Relaxed structures from a DFT study of one Mo atom on free-standing monolayer h-BN with a single N vacancy

They can include metastable forms and reference structures, such as a clean host or a free molecule. Learned potentials proposed many of the starting structures, and made any amorphous part.

A slab (B36MoN35, net moment 1 μB), relaxed in r2SCAN+rVV10:
72
Lattice="14.9964 0 0 -7.4982 12.9873 0 0 0 14" pbc="T T F"
B 6.23 0.712 5.926
B 8.73 0.712 5.933
N 6.23 2.155 5.917
N 8.73 2.155 5.925
B 4.98 2.876 5.947
B 7.48 2.876 5.905
N 4.981 4.319 5.911
N 7.48 4.319 5.896
N 9.98 4.319 5.924
B 3.731 5.041 5.919
B 6.23 5.041 5.898
B 8.73 5.041 5.904
B 11.23 5.041 5.932
N -1.267 6.482 5.923
N 1.231 6.482 5.918
N 3.731 6.484 5.9
N 6.23 6.484 5.91
N 8.73 6.484 5.915
N 11.23 6.484 5.91
B -2.517 7.205 5.913
B -0.018 7.205 5.912
B 2.481 7.205 5.907
B 4.981 7.206 5.918
B 7.48 7.206 5.945
B 9.98 7.205 5.925
N -2.518 8.65 5.919
N -0.018 8.648 5.901
N 2.482 8.65 5.918
B -1.268 9.37 5.912
B 1.232 9.37 5.912
N -1.269 10.813 5.92
N 1.233 10.813 5.923
B -0.018 11.535 5.914
N -0.018 12.977 5.911
N 3.734 2.156 6.038
B 9.98 2.876 5.96
N -0.018 4.315 6.041
N 2.482 4.32 5.971
N 12.478 4.32 5.983
B -1.267 5.039 5.98
B 1.231 5.039 5.974
N 4.98 8.648 5.969
N 7.48 8.646 6.036
N 9.98 8.647 5.971
B -3.769 9.371 5.972
B 3.733 9.371 5.973
N -3.771 10.815 6.033
N 3.735 10.815 6.04
B -2.519 11.535 5.973
B 2.483 11.535 5.98
N -2.516 12.978 5.973
N 2.48 12.978 5.983
B 3.735 0.712 6.078
B 11.225 0.712 6.09
N 11.227 2.156 6.053
B 2.484 2.88 6.078
B 12.477 2.88 6.09
B 6.229 9.366 6.076
B 8.732 9.366 6.076
B -0.018 2.879 6.217
B -5.014 11.533 6.209
B 4.979 11.533 6.215
N 1.243 2.167 6.274
N 13.718 2.167 6.28
N 6.225 10.797 6.272
N 8.735 10.797 6.27
N -5.001 12.981 6.271
N 4.965 12.98 6.279
B 1.303 0.752 6.617
B 13.659 0.752 6.622
B 7.481 11.452 6.614
Mo 7.483 12.975 8.104

A slab (B36MoN35, net moment 1 μB), relaxed in r2SCAN+rVV10:
72
Lattice="14.9964 0 0 -7.4982 12.9873 0 0 0 14" pbc="T T F"
Mo 7.479 12.977 5.893
B 1.303 0.753 7.378
B 13.658 0.753 7.38
B 7.48 11.453 7.379
N 1.243 2.167 7.721
N 13.718 2.167 7.723
N 6.225 10.797 7.722
N 8.735 10.798 7.722
N -5 12.981 7.722
N 4.964 12.981 7.724
B -0.018 2.879 7.784
B -5.014 11.533 7.784
B 4.978 11.533 7.784
B 3.735 0.712 7.919
B 11.225 0.712 7.92
B 2.484 2.88 7.917
B 12.477 2.88 7.919
B 6.229 9.366 7.915
B 8.732 9.366 7.915
N 3.734 2.156 7.958
N 11.227 2.156 7.96
N -0.018 4.315 7.962
N 2.482 4.32 8.025
N 12.479 4.32 8.026
B -1.267 5.039 8.026
B 1.231 5.039 8.025
B 7.48 7.206 8.047
N 4.98 8.647 8.022
N 7.48 8.645 7.953
N 9.98 8.647 8.023
B -3.769 9.371 8.024
B 3.733 9.371 8.024
N -3.771 10.815 7.961
N 3.735 10.815 7.961
B -2.519 11.535 8.027
B 2.484 11.535 8.027
N -2.516 12.978 8.028
N 2.48 12.977 8.029
B 6.23 0.712 8.08
B 8.73 0.712 8.08
N 6.23 2.155 8.089
N 8.73 2.155 8.089
B 4.98 2.876 8.053
B 7.48 2.876 8.103
B 9.98 2.876 8.053
N 4.981 4.319 8.085
N 7.48 4.319 8.107
N 9.98 4.319 8.086
B 3.731 5.041 8.075
B 6.23 5.041 8.099
B 8.73 5.041 8.1
B 11.23 5.041 8.076
N -1.267 6.482 8.082
N 1.231 6.482 8.082
N 3.731 6.484 8.093
N 6.231 6.484 8.082
N 8.73 6.484 8.082
N 11.23 6.484 8.093
B -2.517 7.205 8.09
B -0.018 7.205 8.09
B 2.482 7.205 8.09
B 4.981 7.206 8.073
B 9.98 7.206 8.073
N -2.518 8.65 8.081
N -0.018 8.648 8.102
N 2.483 8.649 8.081
B -1.268 9.37 8.091
B 1.232 9.37 8.091
N -1.269 10.813 8.084
N 1.233 10.813 8.084
B -0.018 11.534 8.094
N -0.018 12.977 8.099

A slab (B36MoN35, net moment 3 μB), relaxed in r2SCAN+rVV10:
72
Lattice="14.9964 0 0 -7.4982 12.9873 0 0 0 14" pbc="T T F"
B 0.05 0.025 6.161
B 13.695 0.818 6.609
B 7.557 11.45 6.626
N 12.482 0.026 6.744
N 6.264 10.798 6.756
B 5.022 11.558 6.765
B 11.241 0.733 6.92
B 6.254 9.369 6.935
N 3.77 10.835 6.883
N 9.998 0.008 6.983
N -1.272 2.218 7.003
N 11.236 2.179 7.019
N 7.504 8.643 7.04
N 2.515 8.672 7.015
N 5.005 8.656 6.993
B 1.266 9.39 7.024
B 3.765 9.392 6.958
N -6.214 10.779 7.03
N 1.268 10.83 7.014
B 2.517 11.553 6.953
N 7.507 0.001 7.108
B 8.751 0.725 7.07
N 8.74 2.167 7.112
B 9.986 2.891 7.096
B 12.469 2.92 7.066
N 9.989 4.332 7.15
N -2.513 4.354 7.135
N -0.019 4.397 7.126
B -1.268 5.089 7.11
B 11.234 5.059 7.146
N -3.749 6.495 7.148
N -1.249 6.518 7.098
N 1.258 6.518 7.101
N 3.754 6.502 7.111
N 6.246 6.487 7.122
B -2.497 7.217 7.116
B 0.007 7.232 7.08
B 2.51 7.232 7.075
B 5.003 7.218 7.078
B 7.496 7.204 7.11
N -2.479 8.648 7.107
N 0.016 8.669 7.057
B -3.726 9.347 7.13
B 8.762 9.34 7.091
B -1.233 9.379 7.086
N -3.701 10.774 7.15
N -1.225 10.819 7.109
B 0.019 11.546 7.077
B 6.259 0.718 7.183
N 6.239 2.161 7.212
B 7.488 2.883 7.169
B -0.036 2.976 7.176
N 4.99 4.324 7.213
N 7.49 4.325 7.177
N 2.499 4.354 7.22
B 6.24 5.044 7.173
B 8.739 5.046 7.164
B 1.25 5.083 7.154
B 3.751 5.063 7.182
N 8.745 6.486 7.16
B 9.998 7.201 7.157
N -4.985 8.635 7.157
B -4.94 11.469 7.201
B -2.472 11.529 7.169
N -2.479 12.976 7.229
B 2.487 2.917 7.348
B 4.982 2.877 7.259
B 3.769 0.697 7.357
N 3.728 2.153 7.351
N 1.189 2.314 7.456
N -4.9 12.862 7.477
Mo 0.81 0.473 7.839

A slab (B36MoN35, net moment 3 μB), relaxed in r2SCAN+rVV10:
72
Lattice="14.9964 0 0 -7.4982 12.9873 0 0 0 14" pbc="T T F"
B 0.567 1.569 5.78
Mo 1.004 0.059 7
N 1.153 2.22 7.043
B 13.818 0.743 7.338
B 2.465 2.863 7.371
N 12.544 0.003 7.468
B -0.057 2.938 7.496
N 2.474 4.305 7.507
B 11.276 0.713 7.589
N 3.696 2.128 7.598
N 13.733 2.18 7.618
B 4.963 2.856 7.638
N 4.977 4.302 7.606
B 1.238 5.05 7.619
B 3.73 5.025 7.592
B 4.996 11.551 7.629
N 2.516 12.981 7.65
B 8.757 0.709 7.71
N 6.225 2.147 7.722
N 8.737 2.152 7.713
N 11.242 2.156 7.681
B 7.48 2.867 7.714
B 9.988 2.871 7.728
B 12.481 2.884 7.732
N -0.017 4.346 7.696
N 7.483 4.311 7.715
B 6.231 5.027 7.678
N 1.245 6.486 7.703
N 3.736 6.47 7.655
N 6.237 6.473 7.718
B 2.495 7.205 7.689
B 4.985 7.19 7.702
N 2.499 8.649 7.718
N 4.987 8.633 7.738
B 3.747 9.373 7.706
N 1.255 10.814 7.746
N 3.751 10.819 7.655
B 2.502 11.539 7.669
B 6.25 0.705 7.809
N 9.985 4.315 7.791
N 12.484 4.325 7.828
B 8.734 5.032 7.773
B 11.233 5.04 7.841
B -1.268 5.053 7.812
N 8.737 6.478 7.812
B -0.004 7.207 7.803
B 7.488 7.196 7.784
N 0.003 8.648 7.833
N 7.493 8.646 7.82
B 6.23 9.35 7.808
B 1.251 9.372 7.764
N 6.213 10.792 7.829
B 0.007 11.534 7.818
B 7.438 11.482 7.811
N 0.007 12.976 7.779
B 3.739 0.701 7.935
N -1.255 6.488 7.861
N 11.238 6.482 7.892
B -2.505 7.201 7.904
B 9.988 7.198 7.879
N -2.493 8.638 7.946
N 9.994 8.643 7.925
B -1.244 9.367 7.91
B 8.748 9.36 7.871
N -6.245 10.825 7.93
N -1.237 10.81 7.927
N -2.49 12.976 7.946
B -3.739 9.35 7.989
B -2.483 11.531 8.01
N -3.719 10.78 8.09
B -4.944 11.514 8.15
N -4.937 12.94 8.22
